Relaxed crystal structures

TlNiF3 (Pm-3m), relaxed in r2SCAN+U:
{"group": "Pm-3m", "cell": {"a": 4.088}, "sites": [["Tl", "1b", 0.5, 0.5, 0.5], ["Ni", "1a", 0, 0, 0], ["F", "3d", 0.5, 0, 0]]}

BaNi2F6 (Fm-3m), relaxed in r2SCAN:
{"group": "Fm-3m", "cell": {"a": 7.968}, "sites": [["Ba", "4a", 0, 0, 0], ["Ni", "8c", 0.25, 0.25, 0.25], ["F", "24d", 0, 0.25, 0.25]]}
